Relaxed point defects in SrSiAu2Se4 (C2221)

Each is one defect in a periodic cell, named by the atoms that it adds and removes. Nearby atoms may have rearranged, and its site needn't be the most stable one. Unless it was free, the lattice is the bulk crystal's, which may come from another functional.

One Se vacancy (Au12Se23Si6Sr6, charge +2), relaxed in r2SCAN+rVV10:
47
Lattice="0 -10.778 0 0 0 -11.0839 10.1252 -5.389 0" pbc="T T T"
Si 3.137 -5.481 -11.037
Si 6.38 -10.684 -10.907
Se 4.366 -7.418 -10.893
Se 7.697 -12.633 -10.802
Au 9.956 -9.715 -10.263
Au 6.476 -4.283 -10.169
Se 8.594 -5.156 -9.238
Au 4.979 -10.332 -9.09
Se 1.833 -5.253 -9.143
Sr 0.069 -7.84 -8.369
Sr 6.929 -7.758 -8.39
Sr 3.396 -2.576 -8.274
Se 1.497 -10.759 -7.635
Se 8.237 -10.74 -7.513
Se 4.793 -5.434 -7.449
Au 3.62 -9.81 -6.803
Au 6.859 -4.387 -6.626
Au 0.179 -4.41 -6.539
Se 8.958 -14.245 -5.674
Si 0.205 -10.704 -5.69
Se 5.633 -8.854 -5.711
Se 8.981 -7.179 -5.724
Se 5.561 -12.567 -5.593
Si 6.966 -10.74 -5.588
Se 2.174 -7.276 -5.547
Si 3.562 -5.439 -5.499
Se 2.261 -3.534 -5.488
Au 6.955 -6.377 -4.568
Au 3.543 -11.636 -4.531
Au 0.115 -6.408 -4.464
Se 1.412 -10.757 -3.718
Se 8.175 -10.776 -3.608
Se 4.868 -5.512 -3.587
Sr 0.119 -2.886 -2.956
Sr 6.665 -13.624 -2.76
Sr 3.41 -8.323 -2.794
Se 8.397 -5.494 -1.97
Se 5.192 -10.807 -1.8
Se 1.811 -5.594 -1.839
Au 3.063 -11.471 -0.832
Au 6.437 -6.535 -0.836
Au 9.936 -12.004 -0.68
Se 7.899 -8.977 -0.254
Se 1.057 -8.903 -0.293
Si 9.759 -5.302 -0.13
Se 4.382 -3.555 -0.13
Se 1.008 -1.754 -0.007

One Se vacancy (Au12Se23Si6Sr6, charge -2), relaxed in r2SCAN+rVV10:
47
Lattice="0 -10.778 0 0 0 -11.0839 10.1252 -5.389 0" pbc="T T T"
Si 9.96 -5.307 -11.07
Se 1.223 -8.938 -11.042
Si 3.206 -5.408 -11.05
Se 4.546 -3.533 -11.013
Au 9.963 -9.863 -10.014
Au 6.569 -4.436 -9.938
Au 5.099 -10.715 -9.477
Se 8.662 -5.407 -9.154
Se 1.914 -5.396 -9.134
Sr 9.979 -13.294 -8.426
Sr 6.473 -8.04 -8.389
Sr 3.071 -2.332 -8.363
Se 7.988 -10.73 -7.472
Se 4.774 -5.39 -7.448
Se 1.421 -10.567 -7.348
Au 4.093 -10.16 -7.181
Au 0.005 -4.423 -6.663
Au 6.839 -4.381 -6.622
Se 8.848 -14.183 -5.577
Si 0.079 -10.671 -5.555
Se 2.169 -7.254 -5.58
Si 3.468 -5.368 -5.551
Se 2.088 -3.513 -5.622
Se 5.448 -12.576 -5.498
Si 6.775 -10.683 -5.493
Se 8.878 -7.169 -5.494
Se 5.513 -8.807 -5.356
Au 3.407 -11.587 -4.554
Au 0.171 -6.336 -4.472
Au 6.848 -6.272 -4.416
Se 8.192 -10.812 -3.629
Se 1.336 -10.722 -3.605
Se 4.737 -5.35 -3.605
Sr 6.751 -13.682 -2.841
Sr 3.31 -8.309 -2.797
Sr 10.035 -8.257 -2.732
Se 5.306 -10.739 -2.074
Se 8.576 -5.419 -1.868
Se 1.927 -5.303 -1.879
Au 10.095 -11.932 -1.072
Au 6.508 -6.425 -0.978
Au 3.291 -11.523 -0.927
Se 7.922 -12.663 -0.153
Si 6.597 -10.748 -0.124
Se 8.046 -8.915 -0.123
Se 4.429 -7.366 -0.002
Se 1.219 -1.777 -0.035

One Se vacancy (Au12Se23Si6Sr6, charge +1, atomic moments summing to 0.7 μB), relaxed in r2SCAN+rVV10:
47
Lattice="0 -10.778 0 0 0 -11.0839 10.1252 -5.389 0" pbc="T T T"
Se 4.376 -7.376 -10.955
Si 3.137 -5.445 -11.032
Se 7.702 -12.618 -10.917
Si 6.425 -10.658 -10.939
Au 9.931 -9.76 -10.117
Au 6.504 -4.36 -9.998
Se 8.678 -5.228 -9.247
Au 5.011 -10.362 -9.112
Se 1.854 -5.282 -9.116
Sr 0.02 -7.843 -8.455
Sr 6.926 -7.75 -8.405
Sr 3.406 -2.598 -8.232
Se 1.525 -10.779 -7.652
Se 8.209 -10.777 -7.507
Se 4.775 -5.456 -7.432
Au 3.649 -9.849 -6.813
Au 6.857 -4.399 -6.68
Au 0.151 -4.428 -6.546
Se 8.964 -14.251 -5.756
Si 0.198 -10.712 -5.729
Se 5.644 -8.868 -5.717
Se 8.962 -7.183 -5.733
Si 6.953 -10.765 -5.575
Se 5.535 -12.588 -5.546
Se 2.17 -7.298 -5.543
Si 3.534 -5.444 -5.487
Se 2.223 -3.545 -5.478
Au 6.951 -6.358 -4.566
Au 3.524 -11.624 -4.501
Au 0.129 -6.421 -4.448
Se 1.375 -10.754 -3.74
Se 8.176 -10.811 -3.606
Se 4.851 -5.529 -3.586
Sr 0.008 -2.872 -2.914
Sr 6.573 -13.619 -2.677
Sr 3.279 -8.293 -2.727
Se 8.426 -5.428 -1.978
Se 5.219 -10.712 -1.834
Se 1.805 -5.479 -1.834
Au 3.119 -11.534 -0.934
Au 6.435 -6.455 -0.909
Au 9.931 -11.983 -0.785
Se 1.114 -8.884 -0.246
Se 7.932 -8.922 -0.156
Si 9.833 -5.291 -0.157
Se 1.054 -1.766 -0.089
Se 4.448 -3.549 -0.008

One Se vacancy (Au12Se23Si6Sr6, charge -1, atomic moments summing to 0.6 μB), relaxed in r2SCAN+rVV10:
47
Lattice="0 -10.778 0 0 0 -11.0839 10.1252 -5.389 0" pbc="T T T"
Si 6.533 -10.661 -11.073
Se 4.433 -7.37 -11.061
Si 3.185 -5.439 -11.063
Se 4.529 -3.565 -11.058
Au 9.978 -9.842 -10.02
Au 6.552 -4.431 -9.949
Au 4.994 -10.524 -9.33
Se 8.676 -5.351 -9.175
Se 1.917 -5.402 -9.131
Sr 9.985 -13.26 -8.491
Sr 6.714 -7.87 -8.402
Sr 3.172 -2.479 -8.371
Se 8.102 -10.759 -7.508
Se 1.415 -10.72 -7.505
Se 4.772 -5.401 -7.439
Au 3.768 -9.998 -7.008
Au 0.079 -4.412 -6.628
Au 6.844 -4.389 -6.627
Se 8.907 -14.222 -5.648
Si 0.12 -10.712 -5.61
Si 6.87 -10.708 -5.551
Se 5.554 -8.841 -5.583
Se 2.162 -7.264 -5.554
Se 8.896 -7.192 -5.562
Se 2.146 -3.509 -5.57
Se 5.498 -12.562 -5.544
Si 3.486 -5.39 -5.522
Au 3.484 -11.579 -4.522
Au 0.15 -6.352 -4.454
Au 6.877 -6.317 -4.455
Se 1.356 -10.763 -3.657
Se 8.17 -10.807 -3.629
Se 4.769 -5.434 -3.589
Sr 6.689 -13.648 -2.779
Sr 10.082 -8.276 -2.774
Sr 3.24 -8.299 -2.741
Se 5.28 -10.688 -1.966
Se 1.867 -5.378 -1.869
Se 8.558 -5.424 -1.905
Au 10.011 -11.976 -0.983
Au 6.508 -6.439 -0.976
Au 3.256 -11.527 -0.892
Se 8.039 -8.883 -0.083
Se 7.799 -12.618 -0.038
Se 1.208 -8.922 -0.041
Si 9.941 -5.299 -0.038
Se 1.181 -1.781 -0.036

One Sr vacancy (Au12Se24Si6Sr5, charge -2), relaxed in r2SCAN+rVV10:
47
Lattice="0 -10.778 0 0 0 -11.0839 10.1252 -5.389 0" pbc="T T T"
Se 1.193 -8.919 -11.056
Si 9.977 -5.375 -11.061
Si 3.213 -5.307 -11.051
Au 3.194 -9.848 -9.952
Au 9.946 -9.813 -9.965
Au 6.634 -4.464 -9.924
Se 5.35 -10.758 -9.218
Se 8.72 -5.459 -9.142
Se 1.963 -5.276 -9.144
Sr 6.867 -7.935 -8.325
Sr 3.482 -2.535 -8.307
Se 8.237 -10.8 -7.45
Se 1.459 -10.981 -7.438
Se 4.852 -5.483 -7.4
Au 3.48 -9.837 -6.66
Au 0.179 -4.412 -6.588
Au 6.929 -4.446 -6.603
Se 9.005 -14.256 -5.669
Se 5.556 -12.575 -5.591
Si 0.134 -10.767 -5.58
Si 6.91 -10.7 -5.599
Se 5.529 -8.859 -5.634
Se 2.255 -3.509 -5.576
Se 2.175 -7.238 -5.472
Se 8.887 -7.246 -5.529
Si 3.544 -5.41 -5.489
Au 3.543 -11.722 -4.441
Au 0.136 -6.331 -4.425
Au 6.905 -6.348 -4.388
Se 1.405 -10.838 -3.633
Se 8.145 -10.764 -3.631
Se 4.811 -5.405 -3.552
Sr 6.868 -13.7 -2.949
Sr 10.061 -8.283 -2.784
Sr 3.181 -8.281 -2.671
Se 5.245 -10.701 -1.969
Se 8.655 -5.386 -1.889
Se 1.909 -5.299 -1.883
Au 3.205 -11.742 -1.085
Au 9.982 -11.745 -1.038
Au 6.567 -6.363 -1.033
Se 7.868 -12.688 -0.17
Si 6.586 -10.803 -0.092
Se 1.148 -1.889 -0.073
Se 7.95 -8.948 -0.047
Se 4.482 -7.233 -0.012
Se 4.668 -3.514 -0.008

One Si vacancy (Au12Se24Si5Sr6, charge -4), loosely relaxed in r2SCAN+rVV10:
47
Lattice="0 -10.778 0 0 0 -11.0839 10.1252 -5.389 0" pbc="T T T"
Se 4.45 -7.215 -11.022
Si 3.161 -5.328 -10.987
Se 4.576 -3.503 -10.885
Au 9.816 -9.678 -10.155
Au 3.36 -10.052 -10.059
Au 6.679 -4.439 -9.967
Se 8.786 -5.495 -9.262
Se 1.768 -5.191 -9.125
Se 5.303 -11.048 -9.002
Sr 9.872 -13.245 -8.726
Sr 6.538 -8.288 -8.69
Sr 3.535 -2.511 -8.074
Se 1.541 -10.781 -7.524
Se 8.35 -10.69 -7.424
Se 4.759 -5.53 -7.331
Au 3.841 -10.055 -6.837
Au 6.851 -4.36 -6.778
Au 0.261 -4.366 -6.364
Se 8.981 -14.203 -5.898
Si 0.164 -10.702 -5.717
Se 8.897 -7.152 -5.735
Si 6.96 -10.784 -5.569
Se 5.723 -8.861 -5.617
Se 5.616 -12.652 -5.519
Se 2.232 -7.265 -5.4
Si 3.579 -5.415 -5.348
Se 2.34 -3.481 -5.331
Au 6.998 -6.227 -4.502
Au 0.179 -6.434 -4.319
Au 3.789 -11.334 -4.192
Se 1.36 -10.737 -3.784
Se 8.166 -10.871 -3.594
Se 4.936 -5.446 -3.464
Sr 9.635 -8.144 -2.729
Sr 3.227 -8.314 -2.619
Sr 6.45 -13.395 -2.451
Se 5.165 -10.617 -2.024
Se 8.55 -5.185 -1.983
Se 1.94 -5.238 -1.847
Au 3.153 -11.763 -1.271
Au 10.022 -11.809 -1.082
Au 6.95 -6.727 -0.681
Se 7.781 -9.125 -0.319
Se 1.081 -1.874 -0.267
Si 9.96 -5.347 -0.169
Se 8.028 -12.735 -0.004
Se 1.368 -8.998 -0.035

One Si vacancy (Au12Se24Si5Sr6, charge -3, atomic moments summing to 0.7 μB), loosely relaxed in r2SCAN+rVV10:
47
Lattice="0 -10.778 0 0 0 -11.0839 10.1252 -5.389 0" pbc="T T T"
Se 7.948 -12.707 -11.032
Se 4.459 -7.2 -10.998
Si 3.159 -5.325 -10.991
Se 4.597 -3.505 -10.908
Au 3.319 -9.98 -10.176
Au 9.809 -9.648 -10.137
Au 6.704 -4.439 -9.985
Se 8.829 -5.471 -9.28
Se 1.774 -5.163 -9.125
Se 5.165 -10.811 -8.866
Sr 9.901 -13.212 -8.745
Sr 6.719 -8.094 -8.628
Sr 3.575 -2.569 -8.089
Se 1.575 -10.853 -7.554
Se 8.366 -10.703 -7.425
Se 4.769 -5.534 -7.339
Au 6.863 -4.378 -6.784
Au 3.761 -10.055 -6.667
Au 0.285 -4.389 -6.368
Se 9.002 -14.228 -5.941
Si 0.161 -10.737 -5.756
Se 8.894 -7.187 -5.763
Si 7.002 -10.822 -5.562
Se 5.741 -8.902 -5.637
Se 5.599 -12.643 -5.503
Se 2.245 -7.294 -5.425
Si 3.586 -5.433 -5.356
Se 2.359 -3.494 -5.339
Au 6.991 -6.272 -4.526
Au 0.197 -6.465 -4.332
Au 3.752 -11.349 -4.134
Se 1.334 -10.732 -3.804
Se 8.19 -10.906 -3.582
Se 4.94 -5.466 -3.474
Sr 9.615 -8.18 -2.718
Sr 3.255 -8.279 -2.608
Sr 6.455 -13.424 -2.449
Se 5.175 -10.628 -1.995
Se 8.535 -5.181 -2.01
Se 1.903 -5.265 -1.834
Au 3.15 -11.776 -1.288
Au 9.961 -11.792 -1.025
Au 6.974 -6.749 -0.719
Se 7.743 -9.134 -0.27
Se 1.081 -1.891 -0.286
Si 9.959 -5.369 -0.213
Se 1.303 -8.976 -0.12

One Au vacancy (Au11Se24Si6Sr6, charge -1), relaxed in r2SCAN+rVV10:
47
Lattice="0 -10.778 0 0 0 -11.0839 10.1252 -5.389 0" pbc="T T T"
Se 4.417 -7.33 -11.053
Si 3.213 -5.379 -11.063
Si 6.525 -10.761 -11.05
Au 9.954 -9.823 -10.003
Au 6.6 -4.414 -9.945
Se 5.197 -10.653 -9.258
Se 8.724 -5.367 -9.193
Se 1.95 -5.277 -9.134
Sr 10.114 -13.257 -8.493
Sr 6.706 -7.962 -8.407
Sr 3.586 -2.445 -8.288
Se 1.561 -10.772 -7.528
Se 8.239 -10.805 -7.444
Se 4.855 -5.459 -7.424
Au 3.598 -9.8 -6.567
Au 6.926 -4.406 -6.636
Au 0.187 -4.452 -6.549
Se 9.023 -14.251 -5.699
Si 0.214 -10.751 -5.65
Se 5.661 -8.874 -5.573
Se 8.968 -7.212 -5.633
Se 2.264 -3.499 -5.583
Se 5.55 -12.625 -5.523
Si 6.939 -10.777 -5.538
Se 2.187 -7.245 -5.517
Si 3.558 -5.397 -5.513
Au 6.977 -6.323 -4.476
Au 3.539 -11.726 -4.404
Au 0.194 -6.364 -4.369
Se 1.383 -10.835 -3.652
Se 8.185 -10.858 -3.582
Se 4.845 -5.496 -3.59
Sr 10.016 -8.277 -2.761
Sr 6.635 -13.677 -2.73
Sr 3.172 -8.309 -2.673
Se 5.264 -10.699 -1.914
Se 8.542 -5.411 -1.913
Se 1.914 -5.297 -1.88
Au 10.043 -11.881 -1.023
Au 3.194 -11.622 -1.011
Au 6.501 -6.422 -0.965
Se 7.869 -12.643 -0.055
Se 1.211 -8.916 -0.08
Si 9.963 -5.307 -0.066
Se 1.143 -1.817 -0.067
Se 7.955 -8.941 -0.041
Se 4.598 -3.534 -0.002

One interstitial Se atom (Au12Se25Si6Sr6, charge -2), relaxed in r2SCAN+rVV10:
49
Lattice="0 -10.778 0 0 0 -11.0839 10.1252 -5.389 0" pbc="T T T"
Au 3.074 -9.716 -10.138
Au 9.957 -9.787 -9.996
Au 6.605 -4.46 -9.967
Se 8.783 -5.552 -9.322
Se 5.208 -10.469 -9.213
Se 1.916 -5.34 -9.174
Sr 9.636 -13.297 -8.569
Se 6.642 -13.267 -8.31
Sr 6.841 -7.846 -8.291
Sr 3.689 -2.573 -8.256
Se 1.538 -10.901 -7.498
Se 8.295 -10.604 -7.388
Se 4.784 -5.676 -7.35
Au 3.538 -9.856 -6.568
Au 6.849 -4.421 -6.576
Au 0.248 -4.351 -6.412
Se 8.968 -7.232 -5.673
Se 9.033 -14.321 -5.629
Si 0.214 -10.779 -5.628
Se 5.576 -8.88 -5.573
Si 6.896 -10.748 -5.531
Se 2.089 -7.306 -5.476
Si 3.535 -5.537 -5.461
Se 2.396 -3.543 -5.516
Se 5.478 -12.587 -5.394
Au 6.966 -6.35 -4.536
Au 0.094 -6.402 -4.366
Au 3.544 -11.664 -4.206
Se 1.342 -10.805 -3.622
Se 8.126 -10.809 -3.585
Se 4.837 -5.606 -3.553
Sr 10.089 -8.319 -2.945
Sr 6.558 -13.747 -2.737
Sr 3.199 -8.311 -2.698
Se 8.554 -5.47 -2.024
Se 1.905 -5.323 -1.991
Se 5.304 -10.583 -1.925
Au 3.29 -11.753 -1.154
Au 9.918 -11.642 -1.225
Au 6.505 -6.337 -0.969
Se 1.204 -1.946 -0.258
Se 7.88 -12.552 -0.206
Se 1.023 -8.937 -0.151
Si 9.955 -5.508 -0.182
Se 4.528 -3.53 -0.129
Si 6.552 -10.652 -0.007
Se 7.977 -8.859 -0.028
Se 4.409 -7.225 -0.005
Si 3.137 -5.33 -0.047

One interstitial Se atom (Au12Se25Si6Sr6, charge -1, atomic moments summing to 0.7 μB), relaxed in r2SCAN+rVV10:
49
Lattice="0 -10.778 0 0 0 -11.0839 10.1252 -5.389 0" pbc="T T T"
Au 3.118 -9.804 -10.102
Au 9.969 -9.802 -9.988
Au 6.592 -4.532 -10.038
Se 8.771 -5.53 -9.316
Se 5.265 -10.549 -9.198
Se 1.929 -5.365 -9.173
Sr 9.734 -13.273 -8.561
Se 6.676 -13.414 -8.263
Sr 6.802 -7.859 -8.33
Sr 3.654 -2.535 -8.266
Se 1.507 -10.863 -7.504
Se 8.255 -10.61 -7.393
Se 4.789 -5.591 -7.354
Au 3.52 -9.832 -6.574
Au 6.87 -4.484 -6.493
Au 0.207 -4.322 -6.455
Se 8.905 -7.193 -5.664
Se 9.02 -14.28 -5.623
Si 0.194 -10.759 -5.625
Se 5.562 -8.855 -5.573
Si 6.886 -10.724 -5.516
Se 2.094 -7.273 -5.513
Si 3.502 -5.475 -5.472
Se 2.336 -3.5 -5.535
Se 5.467 -12.559 -5.395
Au 6.927 -6.333 -4.465
Au 0.101 -6.379 -4.394
Au 3.516 -11.645 -4.239
Se 1.327 -10.779 -3.627
Se 8.14 -10.792 -3.584
Se 4.799 -5.518 -3.556
Sr 10.097 -8.31 -2.942
Sr 6.546 -13.687 -2.715
Sr 3.245 -8.313 -2.747
Se 8.569 -5.42 -2.011
Se 1.9 -5.34 -1.985
Se 5.314 -10.633 -1.912
Au 3.275 -11.772 -1.166
Au 9.929 -11.673 -1.198
Au 6.519 -6.375 -1.045
Se 1.193 -1.958 -0.251
Se 7.899 -12.585 -0.169
Si 9.973 -5.499 -0.17
Se 1.096 -8.96 -0.13
Se 4.532 -3.559 -0.106
Si 6.588 -10.682 -0.008
Se 7.992 -8.872 -0.028
Se 4.435 -7.266 -0.032
Si 3.147 -5.372 -0.047

One interstitial Sr atom (Au12Se24Si6Sr7, charge +2), loosely relaxed in r2SCAN+rVV10:
49
Lattice="0 -10.778 0 0 0 -11.0839 10.1252 -5.389 0" pbc="T T T"
Si 9.89 -15.983 -11.019
Se 1.008 -1.771 -10.986
Se 1.248 -8.847 -10.916
Au 9.933 -10.12 -10.255
Au 6.364 -4.411 -10.119
Au 3.236 -9.881 -9.834
Se 5.388 -10.944 -9.26
Se 1.955 -5.366 -9.266
Se 8.479 -5.114 -9.145
Sr 5.806 -7.946 -8.748
Sr 3.689 -2.597 -8.363
Sr 9.702 -7.779 -8.322
Sr 0.002 -7.802 -8.229
Se 8.234 -10.627 -7.506
Se 1.336 -10.78 -7.353
Se 4.811 -5.365 -7.414
Au 3.476 -9.726 -6.742
Au 6.869 -4.4 -6.476
Au 0.216 -4.57 -6.417
Se 5.529 -8.739 -5.772
Se 5.51 -12.484 -5.72
Si 6.852 -10.622 -5.652
Se 2.022 -7.147 -5.59
Se 2.238 -3.399 -5.624
Se 8.918 -14.215 -5.478
Si 3.459 -5.326 -5.545
Si 0.133 -10.694 -5.37
Se 8.897 -7.164 -5.359
Au 3.53 -11.622 -4.546
Au 0.008 -6.376 -4.311
Au 6.816 -6.332 -4.349
Se 8.016 -10.66 -3.668
Se 4.705 -5.368 -3.615
Se 1.482 -10.785 -3.507
Sr 3.464 -8.328 -3.087
Sr 6.693 -13.646 -2.984
Sr 9.975 -8.235 -2.643
Se 5.138 -10.841 -1.975
Se 1.782 -5.338 -2.044
Se 8.669 -5.268 -1.881
Au 9.889 -11.918 -1.328
Au 6.584 -6.351 -1.16
Au 3.102 -11.709 -0.925
Se 4.427 -7.305 -0.364
Se 7.846 -12.75 -0.22
Si 6.556 -10.865 -0.159
Si 3.115 -5.41 -0.178
Se 4.433 -3.546 -0.238
Se 7.901 -8.979 -0.023

One interstitial Si atom (Au12Se24Si7Sr6, charge +4), loosely relaxed in r2SCAN+rVV10:
49
Lattice="0 -10.778 0 0 0 -11.0839 10.1252 -5.389 0" pbc="T T T"
Se 4.674 -7.396 -11.059
Si 6.487 -10.705 -10.983
Se 8.081 -8.898 -11.032
Si 3.341 -5.407 -11.047
Se 7.883 -12.524 -10.888
Au 3.179 -9.675 -10.085
Au 6.805 -4.729 -9.943
Au 10.078 -9.696 -9.728
Se 5.236 -10.52 -9.072
Se 8.943 -5.671 -9.145
Se 2.117 -5.309 -9.113
Sr 3.534 -2.389 -8.413
Sr 0.195 -7.778 -8.264
Sr 6.972 -8.022 -7.918
Se 4.901 -5.528 -7.493
Se 1.456 -10.808 -7.431
Se 8.096 -10.908 -7.304
Au 6.924 -4.377 -6.759
Au 0.059 -4.401 -6.697
Au 3.496 -9.831 -6.442
Se 2.175 -3.424 -5.83
Si 3.46 -5.322 -5.693
Se 8.947 -14.233 -5.649
Si 0.084 -10.765 -5.576
Se 2.166 -7.196 -5.58
Se 5.497 -12.601 -5.401
Se 8.786 -7.186 -5.427
Si 6.865 -10.76 -5.35
Se 5.522 -8.886 -5.347
Au 0.191 -6.265 -4.464
Au 6.793 -6.021 -4.505
Au 3.447 -11.772 -4.311
Se 4.692 -4.963 -3.744
Se 1.281 -10.85 -3.607
Se 8.281 -10.73 -3.504
Sr 0.362 -3.051 -2.999
Sr 6.977 -13.513 -2.773
Sr 3.07 -8.495 -2.829
Au 5.73 -6.67 -2.111
Se 5.4 -10.658 -1.898
Se 1.98 -5.54 -1.804
Se 8.714 -5.688 -1.748
Au 3.386 -11.766 -1.11
Au 9.975 -11.637 -0.772
Si 7.229 -6.67 -0.223
Se 1.134 -8.92 -0.095
Se 1.415 -2.041 -0.103
Se 4.875 -3.665 -0.013
Si 0.135 -0.172 -0.006

One interstitial Si atom (Au12Se24Si7Sr6, charge +3, atomic moments summing to 0.7 μB), relaxed in r2SCAN+rVV10:
49
Lattice="0 -10.778 0 0 0 -11.0839 10.1252 -5.389 0" pbc="T T T"
Si 6.497 -10.742 -10.951
Se 8.07 -8.955 -11.034
Si 0.059 -0.159 -10.993
Se 7.864 -12.588 -10.858
Au 3.161 -9.746 -10.031
Au 6.765 -4.783 -9.929
Au 10.091 -9.743 -9.74
Se 2.122 -5.41 -9.169
Se 5.247 -10.532 -9.031
Se 8.992 -5.464 -9.007
Sr 3.488 -2.426 -8.506
Sr 0.137 -7.837 -8.311
Sr 7.029 -7.93 -7.967
Se 4.939 -5.431 -7.503
Se 1.579 -10.749 -7.362
Se 8.123 -10.863 -7.313
Au 0.083 -4.343 -6.727
Au 6.968 -4.299 -6.72
Au 3.595 -9.777 -6.357
Se 2.19 -3.363 -5.852
Se 2.188 -7.132 -5.662
Si 3.479 -5.253 -5.718
Se 9.012 -14.215 -5.585
Si 0.156 -10.752 -5.544
Se 5.552 -12.574 -5.388
Se 8.808 -7.143 -5.415
Si 6.913 -10.731 -5.344
Se 5.627 -8.821 -5.324
Au 0.218 -6.232 -4.513
Au 6.811 -5.95 -4.515
Au 3.498 -11.781 -4.282
Se 4.675 -4.933 -3.753
Se 1.318 -10.9 -3.557
Se 8.31 -10.745 -3.493
Sr 3.027 -8.482 -2.907
Sr 0.288 -3.018 -2.938
Sr 6.971 -13.53 -2.736
Au 5.72 -6.762 -2.213
Se 5.378 -10.714 -1.855
Se 1.891 -5.527 -1.871
Se 8.688 -5.724 -1.696
Au 3.368 -11.83 -1.044
Au 9.927 -11.689 -0.797
Se 4.485 -7.512 -0.177
Si 7.086 -6.717 -0.25
Se 1.153 -8.962 -0.113
Si 3.292 -5.474 -0.053
Se 4.836 -3.749 -0.064
Se 1.357 -2.04 -0.038

One interstitial Au atom (Au13Se24Si6Sr6, charge +3), relaxed in r2SCAN+rVV10:
49
Lattice="0 -10.778 0 0 0 -11.0839 10.1252 -5.389 0" pbc="T T T"
Si 6.53 -10.721 -11.053
Se 1.188 -8.902 -11.024
Si 9.972 -5.356 -10.962
Se 7.796 -12.634 -10.852
Se 1.122 -1.88 -10.847
Au 6.625 -4.285 -10.574
Au 10.05 -9.793 -10.102
Au 3.233 -9.627 -9.897
Se 1.916 -5.659 -9.423
Se 8.508 -5.199 -9.201
Se 5.382 -10.449 -9.084
Au 4.366 -4.643 -9.13
Sr 3.34 -1.883 -8.334
Sr 10.05 -13.31 -8.216
Sr 7.194 -7.938 -8.21
Se 8.259 -10.788 -7.438
Se 1.277 -10.686 -7.277
Se 5.178 -5.664 -7.124
Au 0.205 -4.312 -6.734
Au 3.42 -9.695 -6.525
Au 7.048 -4.372 -6.222
Se 2.286 -3.385 -5.803
Se 5.611 -12.6 -5.703
Se 2.165 -7.125 -5.737
Se 5.594 -8.851 -5.611
Si 6.928 -10.733 -5.544
Si 3.502 -5.292 -5.547
Si 0.172 -10.782 -5.269
Se 8.875 -7.213 -5.301
Se 9.08 -14.213 -5.218
Au 0.133 -6.244 -4.634
Au 3.625 -11.795 -4.517
Au 6.78 -6.342 -4.218
Se 8.189 -10.741 -3.624
Se 4.658 -5.267 -3.566
Se 1.592 -10.956 -3.446
Sr 3.476 -8.386 -3.064
Sr 6.877 -13.568 -2.831
Sr 0.007 -2.945 -2.631
Se 1.654 -5.671 -2.159
Se 5.239 -10.874 -1.86
Se 8.808 -5.338 -1.873
Au 6.688 -6.415 -1.247
Au 9.778 -11.917 -1.028
Au 3.183 -11.729 -0.785
Si 3.095 -5.646 -0.356
Se 4.358 -3.642 -0.414
Se 4.571 -7.389 -0.323
Se 7.987 -8.928 -0.07

One interstitial Au atom (Au13Se24Si6Sr6, charge +1), relaxed in r2SCAN+rVV10:
49
Lattice="0 -10.778 0 0 0 -11.0839 10.1252 -5.389 0" pbc="T T T"
Se 4.5 -7.269 -11.014
Si 3.236 -5.351 -11.042
Se 4.638 -3.516 -11.027
Au 3.165 -9.881 -10.047
Au 6.666 -4.483 -9.955
Au 9.945 -9.801 -9.948
Se 5.309 -10.722 -9.21
Se 8.803 -5.455 -9.207
Se 1.952 -5.274 -9.123
Au 7.44 -13.094 -8.492
Sr 6.717 -7.868 -8.37
Sr 0.513 -8.013 -8.261
Sr 3.529 -2.526 -8.237
Se 1.551 -10.923 -7.456
Se 8.155 -10.854 -7.407
Se 4.83 -5.417 -7.386
Au 3.57 -9.854 -6.581
Au 0.169 -4.582 -6.573
Au 6.933 -4.343 -6.623
Se 9.057 -14.27 -5.662
Se 8.906 -7.253 -5.699
Si 0.173 -10.816 -5.608
Se 5.611 -8.891 -5.568
Se 2.188 -3.545 -5.553
Se 5.471 -12.643 -5.485
Si 6.857 -10.807 -5.468
Se 2.197 -7.271 -5.461
Si 3.542 -5.402 -5.469
Au 6.951 -6.304 -4.552
Au 3.483 -11.747 -4.347
Au 0.161 -6.414 -4.349
Se 8.167 -10.871 -3.567
Se 1.345 -10.821 -3.625
Se 4.866 -5.479 -3.574
Sr 0.005 -2.955 -2.922
Sr 6.624 -13.711 -2.759
Sr 3.304 -8.315 -2.71
Se 8.578 -5.398 -1.961
Se 5.273 -10.725 -1.945
Se 1.985 -5.351 -1.892
Au 3.223 -11.8 -1.135
Au 10.027 -11.712 -1.045
Au 6.547 -6.353 -0.969
Se 1.143 -1.947 -0.177
Se 7.906 -12.619 -0.129
Si 6.583 -10.73 -0.059
Se 1.188 -8.97 -0.12
Si 9.965 -5.455 -0.111
Se 7.964 -8.908 -0.017

One interstitial Au atom (Au13Se24Si6Sr6, charge +2, atomic moments summing to 0.8 μB), relaxed in r2SCAN+rVV10:
49
Lattice="0 -10.778 0 0 0 -11.0839 10.1252 -5.389 0" pbc="T T T"
Si 6.542 -10.699 -11.065
Se 1.171 -8.892 -11.007
Si 9.973 -5.358 -10.967
Se 7.801 -12.617 -10.9
Se 1.139 -1.87 -10.913
Au 6.647 -4.253 -10.517
Au 10.033 -9.816 -10.024
Au 3.216 -9.62 -9.877
Se 1.925 -5.667 -9.401
Se 8.535 -5.223 -9.184
Se 5.382 -10.439 -9.098
Au 4.402 -4.697 -9.105
Sr 3.344 -1.906 -8.415
Sr 10.076 -13.331 -8.214
Sr 7.242 -7.958 -8.184
Se 8.243 -10.841 -7.43
Se 1.291 -10.724 -7.29
Se 5.2 -5.709 -7.094
Au 0.192 -4.327 -6.777
Au 3.425 -9.731 -6.542
Au 7.063 -4.363 -6.265
Se 2.293 -3.391 -5.881
Se 5.583 -12.619 -5.671
Se 2.155 -7.123 -5.714
Se 5.59 -8.877 -5.631
Si 3.503 -5.295 -5.554
Si 6.91 -10.759 -5.54
Se 9.092 -14.214 -5.256
Si 0.16 -10.794 -5.292
Se 8.867 -7.228 -5.301
Au 0.144 -6.2 -4.605
Au 3.602 -11.795 -4.486
Au 6.79 -6.34 -4.206
Se 8.176 -10.749 -3.622
Se 4.658 -5.269 -3.571
Se 1.558 -10.948 -3.453
Sr 3.469 -8.37 -3.067
Sr 6.866 -13.591 -2.825
Sr 10.077 -8.326 -2.617
Se 1.674 -5.615 -2.142
Se 5.257 -10.831 -1.881
Se 8.779 -5.334 -1.861
Au 6.661 -6.404 -1.217
Au 9.794 -11.876 -1.043
Au 3.189 -11.674 -0.842
Se 4.355 -3.613 -0.362
Se 4.545 -7.375 -0.327
Si 3.097 -5.61 -0.331
Se 8.009 -8.912 -0.042
